Relaxed crystal structures

BaHgS2 (Pmc21), relaxed in r2SCAN+rVV10:
{"group": "Pmc2_1", "cell": {"a": 4.243, "b": 14.558, "c": 7.31}, "sites": [["Ba", "2b", 0.5, 0.1, 0.71], ["Ba", "2b", 0.5, 0.3968, 0.5486], ["Hg", "2a", 0, 0.138, 0.2111], ["Hg", "2a", 0, 0.3491, 0.0263], ["S", "2a", 0, 0.0135, -0.0206], ["S", "2b", 0.5, 0.2178, 0.3064], ["S", "2a", 0, 0.2666, 0.7512], ["S", "2a", 0, 0.4645, 0.2509]]}

BaSn2S3 (Cm), relaxed in r2SCAN+rVV10:
{"group": "Cm", "cell": {"a": 18.324, "b": 4.176, "c": 4.444, "beta": 106.35}, "sites": [["Ba", "2a", 0, 0, 0.97], ["Sn", "2a", 0.6894, 0, 0.7415], ["Sn", "2a", 0.3146, 0, 0.5274], ["S", "2a", 0.547, 0, 0.5272], ["S", "2a", 0.183, 0, 0.1138], ["S", "2a", 0.8643, 0, 1.2887]]}

BaSnS2 (Cc), relaxed in r2SCAN+rVV10:
{"group": "Cc", "cell": {"a": 14.49, "b": 6.285, "c": 6.205, "beta": 123.48}, "sites": [["Ba", "4a", 0.234, 0.2403, 0.706], ["Sn", "4a", -0.0208, 0.2314, -0.093], ["S", "4a", 0.9734, 0.1725, 0.3148], ["S", "4a", 0.1878, 0.2615, 0.1488]]}

BaSb2S4 (Imm2), relaxed in r2SCAN+rVV10:
{"group": "Imm2", "cell": {"a": 3.926, "b": 23.251, "c": 4.134}, "sites": [["Ba", "2a", 0, 0, 0], ["Sb", "4d", 0, 0.6688, 0.0279], ["S", "4d", 0, 0.5657, 0.0023], ["S", "4d", 0, 0.1786, 0.9266]]}

Ba2Sn2TeS3 (Pc), relaxed in r2SCAN:
{"group": "Pc", "cell": {"a": 12.85, "b": 6.361, "c": 6.352, "beta": 99.16}, "sites": [["Ba", "2a", 0.233, 0.2451, 0.531], ["Ba", "2a", 0.758, 0.7477, 0.0063], ["Sn", "2a", -0.0033, 0.2278, -0.0252], ["Sn", "2a", 0.5099, 0.7511, 0.4358], ["Te", "2a", 0.4875, 0.7496, 0.8987], ["S", "2a", 0.9875, 0.1695, 0.3791], ["S", "2a", 0.1962, 0.2554, 0.0187], ["S", "2a", 0.7109, 0.7517, 0.4915]]}

Ba2Sn2TeS3 (P1), relaxed in r2SCAN:
{"group": "P1", "cell": {"a": 6.62, "b": 6.339, "c": 6.384, "alpha": 88.34, "beta": 73.69, "gamma": 105.81}, "sites": [["Ba", "1a", 0.499, 0.493, 0.282], ["Ba", "1a", 0.4309, 0.963, 0.8073], ["Sn", "1a", -0.0501, 0.2891, -0.0787], ["Sn", "1a", -0.0464, 0.8313, 0.4832], ["Te", "1a", 0.9265, 0.3463, 0.4579], ["S", "1a", 0.9109, 0.8632, 0.9018], ["S", "1a", 0.3567, 0.4387, 0.8236], ["S", "1a", 0.3622, 0.9542, 0.3317]]}
